Relaxed structures from a DFT study of a neutral Al atom on Si's site in clean Si(001)-2×1, with its top layer of Sb

They can include metastable forms and reference structures, such as a clean host or a free molecule. Learned potentials proposed many of the starting structures, and made any amorphous part.

A slab (AlH32Sb16Si207, net moment 0.9 μB), relaxed in r2SCAN+rVV10 with the first 64 atoms held:
256
Lattice="15.3748 0 0 0 15.3748 0 0 0 32.5" pbc="T T F"
H 1.133 1.922 6
H 2.711 1.922 6
H 4.977 1.922 6
H 6.554 1.922 6
H 8.82 1.922 6
H 10.398 1.922 6
H 12.664 1.922 6
H 14.242 1.922 6
H 1.133 5.766 6
H 2.711 5.766 6
H 4.977 5.766 6
H 6.554 5.766 6
H 8.82 5.766 6
H 10.398 5.766 6
H 12.664 5.766 6
H 14.242 5.766 6
H 1.133 9.609 6
H 2.711 9.609 6
H 4.977 9.609 6
H 6.554 9.609 6
H 8.82 9.609 6
H 10.398 9.609 6
H 12.664 9.609 6
H 14.242 9.609 6
H 1.133 13.453 6
H 2.711 13.453 6
H 4.977 13.453 6
H 6.554 13.453 6
H 8.82 13.453 6
H 10.398 13.453 6
H 12.664 13.453 6
H 14.242 13.453 6
Si 0 1.922 6.968
Si 3.844 1.922 6.968
Si 7.687 1.922 6.968
Si 11.531 1.922 6.968
Si 0 5.766 6.968
Si 3.844 5.766 6.968
Si 7.687 5.766 6.968
Si 11.531 5.766 6.968
Si 0 9.609 6.968
Si 3.844 9.609 6.968
Si 7.687 9.609 6.968
Si 11.531 9.609 6.968
Si 0 13.453 6.968
Si 3.844 13.453 6.968
Si 7.687 13.453 6.968
Si 11.531 13.453 6.968
Si 0 0 8.327
Si 3.844 0 8.327
Si 7.687 0 8.327
Si 11.531 0 8.327
Si 0 3.844 8.327
Si 3.844 3.844 8.327
Si 7.687 3.844 8.327
Si 11.531 3.844 8.327
Si 0 7.687 8.327
Si 3.844 7.687 8.327
Si 7.687 7.687 8.327
Si 11.531 7.687 8.327
Si 0 11.531 8.327
Si 3.844 11.531 8.327
Si 7.687 11.531 8.327
Si 11.531 11.531 8.327
Si 5.766 0 9.688
Si 9.608 0 9.683
Si 1.922 3.844 9.683
Si 5.765 3.844 9.689
Si 9.609 3.844 9.683
Si 13.454 3.843 9.688
Si 1.923 7.687 9.683
Si 5.765 7.687 9.689
Si 9.609 7.687 9.683
Si 13.454 7.687 9.688
Si 1.921 11.533 9.68
Si 5.766 11.531 9.688
Si 9.609 11.531 9.682
Si 13.455 11.534 9.685
Si 1.921 15.373 9.681
Si 13.454 15.372 9.685
Si 1.918 1.919 11.035
Si 5.765 1.921 11.049
Si 9.607 1.921 11.039
Si 13.456 1.917 11.042
Si 1.922 5.766 11.041
Si 9.608 5.765 11.04
Si 13.452 5.765 11.049
Si 1.917 9.612 11.034
Si 5.765 9.609 11.049
Si 9.607 9.61 11.039
Si 13.455 9.614 11.042
Si 1.919 13.453 11.039
Si 5.763 13.453 11.05
Si 9.606 13.453 11.039
Si 13.449 13.453 11.049
Si 5.766 5.765 11.051
Si 0.005 1.919 12.403
Si 3.833 1.916 12.398
Si 7.692 1.925 12.407
Si 11.531 1.914 12.393
Si 0.006 5.764 12.406
Si 3.841 5.765 12.408
Si 7.693 5.765 12.407
Si 11.526 5.765 12.404
Si 0.005 9.609 12.402
Si 3.832 9.615 12.396
Si 7.692 9.605 12.407
Si 11.531 9.615 12.392
Si 0.002 13.452 12.403
Si 3.835 13.453 12.403
Si 7.69 13.452 12.405
Si 11.521 13.452 12.404
Si 11.525 3.83 13.748
Si 11.525 7.7 13.747
Si 0.004 -0.001 13.763
Si 3.828 -0.001 13.763
Si 7.691 0.001 13.764
Si 11.515 0 13.761
Si 0.007 3.841 13.763
Si 3.825 3.834 13.757
Si 7.697 3.845 13.77
Si 0.006 7.688 13.762
Si 3.823 7.697 13.755
Si 7.697 7.684 13.769
Si 0.003 11.531 13.762
Si 3.827 11.532 13.762
Si 7.691 11.529 13.763
Si 11.514 11.53 13.761
Si 5.759 0 15.104
Si 9.603 0.002 15.144
Si 1.919 3.841 15.145
Si 5.757 3.839 15.1
Si 9.627 3.843 15.131
Si 13.45 3.841 15.1
Si 1.919 7.685 15.144
Si 5.755 7.689 15.098
Si 9.627 7.685 15.13
Si 13.45 7.685 15.1
Si 1.915 11.529 15.142
Si 5.759 11.529 15.103
Si 9.602 11.526 15.143
Si 13.445 11.528 15.101
Si 1.915 15.373 15.142
Si 13.446 15.373 15.101
Si 5.69 5.766 16.42
Si 1.913 1.919 16.511
Si 5.759 1.92 16.458
Si 9.595 1.926 16.51
Si 13.443 1.92 16.452
Si 1.901 5.763 16.514
Si 9.649 5.765 16.474
Si 13.459 5.763 16.452
Si 1.912 9.609 16.51
Si 5.757 9.609 16.455
Si 9.595 9.602 16.508
Si 13.442 9.607 16.451
Si 1.913 13.451 16.51
Si 5.756 13.452 16.452
Si 9.598 13.451 16.507
Si 13.443 13.451 16.451
Si 3.865 1.919 17.842
Si 11.548 1.918 17.837
Si 15.334 1.918 17.839
Si 3.849 5.762 17.838
Al 7.663 5.761 17.849
Si 11.57 5.761 17.82
Si 15.337 5.762 17.841
Si 3.864 9.605 17.841
Si 11.548 9.605 17.836
Si 15.333 9.606 17.838
Si 3.864 13.45 17.841
Si 7.647 13.45 17.84
Si 11.549 13.449 17.837
Si 15.334 13.449 17.839
Si 7.649 1.898 17.856
Si 7.648 9.627 17.853
Si 3.873 3.84 19.203
Si 7.606 3.782 19.233
Si 11.55 3.844 19.191
Si 15.316 3.839 19.199
Si 3.872 7.686 19.201
Si 7.605 7.746 19.232
Si 11.551 7.68 19.189
Si 15.315 7.685 19.198
Si 3.873 11.529 19.2
Si 7.628 11.544 19.198
Si 11.559 11.527 19.194
Si 15.319 11.527 19.197
Si 3.873 15.372 19.201
Si 7.629 15.356 19.2
Si 11.559 15.372 19.195
Si 15.319 15.371 19.198
Si 1.907 3.837 20.47
Si 9.588 3.822 20.47
Si 1.906 7.686 20.469
Si 9.588 7.694 20.468
Si 1.908 11.527 20.47
Si 9.596 11.525 20.468
Si 1.908 15.37 20.471
Si 9.596 15.368 20.47
Si 13.431 3.837 20.635
Si 13.431 7.683 20.635
Si 5.749 11.527 20.648
Si 13.437 11.526 20.638
Si 5.749 15.369 20.649
Si 13.437 15.37 20.639
Si 5.743 3.815 20.664
Si 5.742 7.704 20.662
Si 1.906 1.916 21.799
Si 9.603 1.91 21.805
Si 1.904 5.761 21.793
Si 9.582 5.759 21.779
Si 1.905 9.607 21.798
Si 9.601 9.609 21.802
Si 1.905 13.448 21.797
Si 9.596 13.447 21.796
Si 13.435 1.917 22.033
Si 5.746 5.761 22.034
Si 13.431 5.76 22.028
Si 13.435 9.604 22.032
Si 5.744 13.448 22.045
Si 13.435 13.448 22.031
Si 5.733 1.905 22.063
Si 5.733 9.617 22.06
Si 0.09 5.761 23.249
Si 11.394 5.758 23.242
Si 0.092 1.916 23.253
Si 3.702 1.904 23.278
Si 7.784 1.912 23.257
Si 11.41 1.906 23.267
Si 3.712 5.759 23.256
Si 7.781 5.758 23.251
Si 0.092 9.605 23.253
Si 3.702 9.614 23.276
Si 7.783 9.604 23.256
Si 11.408 9.609 23.263
Si 0.09 13.448 23.252
Si 3.707 13.447 23.268
Si 7.785 13.446 23.257
Si 11.405 13.445 23.258
Sb 0.419 3.84 24.936
Sb 3.368 3.841 24.945
Sb 8.12 3.837 24.939
Sb 11.068 3.84 24.933
Sb 0.42 7.681 24.936
Sb 3.368 7.679 24.944
Sb 8.121 7.68 24.938
Sb 11.069 7.677 24.932
Sb 0.406 11.528 24.94
Sb 8.124 11.525 24.942
Sb 11.076 11.529 24.948
Sb 0.406 15.368 24.94
Sb 8.125 15.366 24.944
Sb 3.352 11.532 24.959
Sb 3.352 15.361 24.96
Sb 11.076 15.36 24.95

A slab (AlH32Sb16Si207, net moment 0.7 μB), relaxed in r2SCAN+rVV10 with the first 64 atoms held:
256
Lattice="15.3748 0 0 0 15.3748 0 0 0 32.5" pbc="T T F"
H 1.133 1.922 6
H 2.711 1.922 6
H 4.977 1.922 6
H 6.554 1.922 6
H 8.82 1.922 6
H 10.398 1.922 6
H 12.664 1.922 6
H 14.242 1.922 6
H 1.133 5.766 6
H 2.711 5.766 6
H 4.977 5.766 6
H 6.554 5.766 6
H 8.82 5.766 6
H 10.398 5.766 6
H 12.664 5.766 6
H 14.242 5.766 6
H 1.133 9.609 6
H 2.711 9.609 6
H 4.977 9.609 6
H 6.554 9.609 6
H 8.82 9.609 6
H 10.398 9.609 6
H 12.664 9.609 6
H 14.242 9.609 6
H 1.133 13.453 6
H 2.711 13.453 6
H 4.977 13.453 6
H 6.554 13.453 6
H 8.82 13.453 6
H 10.398 13.453 6
H 12.664 13.453 6
H 14.242 13.453 6
Si 0 1.922 6.968
Si 3.844 1.922 6.968
Si 7.687 1.922 6.968
Si 11.531 1.922 6.968
Si 0 5.766 6.968
Si 3.844 5.766 6.968
Si 7.687 5.766 6.968
Si 11.531 5.766 6.968
Si 0 9.609 6.968
Si 3.844 9.609 6.968
Si 7.687 9.609 6.968
Si 11.531 9.609 6.968
Si 0 13.453 6.968
Si 3.844 13.453 6.968
Si 7.687 13.453 6.968
Si 11.531 13.453 6.968
Si 0 0 8.327
Si 3.844 0 8.327
Si 7.687 0 8.327
Si 11.531 0 8.327
Si 0 3.844 8.327
Si 3.844 3.844 8.327
Si 7.687 3.844 8.327
Si 11.531 3.844 8.327
Si 0 7.687 8.327
Si 3.844 7.687 8.327
Si 7.687 7.687 8.327
Si 11.531 7.687 8.327
Si 0 11.531 8.327
Si 3.844 11.531 8.327
Si 7.687 11.531 8.327
Si 11.531 11.531 8.327
Si 1.922 0.002 9.683
Si 5.765 0.002 9.688
Si 9.61 -0.001 9.683
Si 13.453 0 9.688
Si 1.922 3.846 9.683
Si 5.759 3.84 9.681
Si 9.616 3.838 9.675
Si 13.452 3.846 9.689
Si 1.922 7.689 9.684
Si 5.766 7.689 9.692
Si 9.608 7.686 9.687
Si 13.452 7.688 9.69
Si 1.922 11.531 9.683
Si 5.758 11.539 9.68
Si 9.614 11.534 9.677
Si 13.452 11.53 9.689
Si 1.924 1.924 11.039
Si 9.61 1.921 11.042
Si 13.455 1.923 11.049
Si 1.925 5.767 11.042
Si 5.768 5.754 11.042
Si 9.608 5.751 11.033
Si 1.924 9.611 11.042
Si 5.767 9.625 11.041
Si 9.608 9.619 11.037
Si 1.924 13.454 11.039
Si 9.61 13.452 11.043
Si 13.454 13.453 11.05
Si 5.769 1.924 11.052
Si 13.451 5.766 11.053
Si 13.45 9.609 11.054
Si 5.769 13.455 11.052
Si 0.009 1.924 12.404
Si 3.84 1.925 12.405
Si 7.696 1.91 12.409
Si 11.528 1.923 12.405
Si 7.692 5.717 12.373
Si 0.007 5.769 12.404
Si 3.843 5.772 12.405
Si 11.521 5.771 12.407
Si 0.006 9.61 12.404
Si 3.841 9.609 12.404
Si 11.52 9.605 12.409
Si 7.687 9.663 12.374
Si 0.008 13.454 12.404
Si 3.839 13.455 12.405
Si 7.695 13.467 12.41
Si 11.527 13.452 12.406
Si 0.013 0.002 13.763
Si 3.838 0.003 13.764
Si 7.701 0.001 13.768
Si 11.525 0.001 13.763
Si 0.013 3.846 13.763
Si 3.839 3.849 13.763
Si 7.703 3.832 13.753
Si 11.525 3.847 13.763
Si 0.012 7.689 13.766
Si 3.817 7.69 13.776
Al 7.71 7.687 13.776
Si 11.541 7.687 13.782
Si 0.013 11.532 13.764
Si 3.839 11.532 13.763
Si 7.702 11.546 13.756
Si 11.525 11.529 13.764
Si 1.926 0.003 15.143
Si 5.769 0.004 15.106
Si 9.615 0.002 15.146
Si 13.457 0.002 15.103
Si 1.927 3.847 15.141
Si 13.457 3.847 15.102
Si 5.772 3.851 15.1
Si 9.613 3.851 15.142
Si 1.91 7.691 15.141
Si 5.708 7.695 15.133
Si 13.468 7.689 15.102
Si 1.926 11.534 15.142
Si 5.771 11.532 15.102
Si 9.612 11.527 15.143
Si 13.456 11.533 15.103
Si 9.667 7.689 15.185
Si 1.927 1.925 16.51
Si 5.771 1.929 16.452
Si 9.618 1.928 16.508
Si 13.459 1.925 16.453
Si 1.929 5.768 16.511
Si 5.761 5.77 16.46
Si 9.64 5.766 16.525
Si 13.461 5.767 16.456
Si 1.929 9.612 16.511
Si 5.759 9.613 16.463
Si 9.639 9.612 16.525
Si 13.461 9.611 16.456
Si 1.927 13.455 16.51
Si 5.77 13.454 16.453
Si 9.618 13.451 16.508
Si 13.459 13.454 16.454
Si 3.879 1.926 17.841
Si 7.665 1.928 17.838
Si 11.569 1.925 17.842
Si 15.351 1.925 17.841
Si 7.668 5.771 17.831
Si 15.352 5.765 17.841
Si 7.668 9.611 17.831
Si 15.352 9.616 17.842
Si 3.878 13.457 17.842
Si 7.665 13.454 17.838
Si 11.568 13.456 17.843
Si 15.351 13.456 17.841
Si 3.875 5.759 17.85
Si 11.578 5.755 17.857
Si 3.873 9.625 17.853
Si 11.578 9.626 17.857
Si 3.894 0.004 19.2
Si 7.654 0.003 19.194
Si 11.583 0.003 19.201
Si 15.34 0.003 19.199
Si 3.889 3.841 19.208
Si 11.591 3.838 19.212
Si 15.34 3.844 19.204
Si 7.654 3.851 19.195
Si 3.898 7.691 19.198
Si 7.657 7.691 19.192
Si 11.586 7.69 19.2
Si 15.343 7.69 19.197
Si 3.888 11.542 19.209
Si 7.655 11.53 19.195
Si 11.591 11.543 19.213
Si 15.34 11.536 19.204
Si 1.929 0.004 20.472
Si 9.617 0.004 20.469
Si 1.926 3.843 20.479
Si 9.618 3.847 20.47
Si 1.931 7.691 20.469
Si 9.619 7.691 20.467
Si 1.925 11.54 20.48
Si 9.618 11.535 20.47
Si 5.777 0.004 20.639
Si 13.463 0.004 20.645
Si 5.775 3.847 20.64
Si 5.779 7.691 20.638
Si 13.464 7.691 20.643
Si 5.775 11.535 20.64
Si 13.466 3.841 20.654
Si 13.466 11.542 20.654
Si 1.929 1.921 21.803
Si 9.617 1.925 21.796
Si 1.932 5.77 21.796
Si 9.619 5.77 21.793
Si 1.933 9.612 21.797
Si 9.62 9.612 21.793
Si 1.929 13.462 21.803
Si 9.618 13.457 21.795
Si 5.777 1.926 22.033
Si 13.466 1.92 22.046
Si 5.777 5.77 22.033
Si 13.465 5.77 22.038
Si 5.777 9.612 22.033
Si 13.465 9.613 22.038
Si 5.777 13.457 22.034
Si 13.466 13.462 22.046
Si 0.122 1.923 23.269
Si 3.745 1.921 23.257
Si 7.808 1.928 23.257
Si 11.427 1.92 23.259
Si 0.122 5.769 23.26
Si 3.745 5.772 23.255
Si 7.81 5.768 23.256
Si 11.43 5.772 23.256
Si 0.122 9.616 23.259
Si 3.745 9.609 23.255
Si 7.809 9.616 23.255
Si 11.43 9.61 23.256
Si 0.122 13.463 23.27
Si 3.746 13.46 23.257
Si 7.808 13.456 23.257
Si 11.428 13.461 23.258
Sb 3.413 0.003 24.947
Sb 8.132 0.004 24.94
Sb 11.083 0.003 24.947
Sb 0.464 3.85 24.946
Sb 3.418 3.847 24.937
Sb 8.149 3.848 24.942
Sb 11.102 3.847 24.937
Sb 0.453 7.693 24.942
Sb 3.405 7.69 24.943
Sb 8.138 7.693 24.938
Sb 11.09 7.691 24.944
Sb 0.465 11.534 24.946
Sb 3.419 11.534 24.937
Sb 8.15 11.535 24.942
Sb 11.102 11.534 24.937
Sb 0.46 0.006 24.956
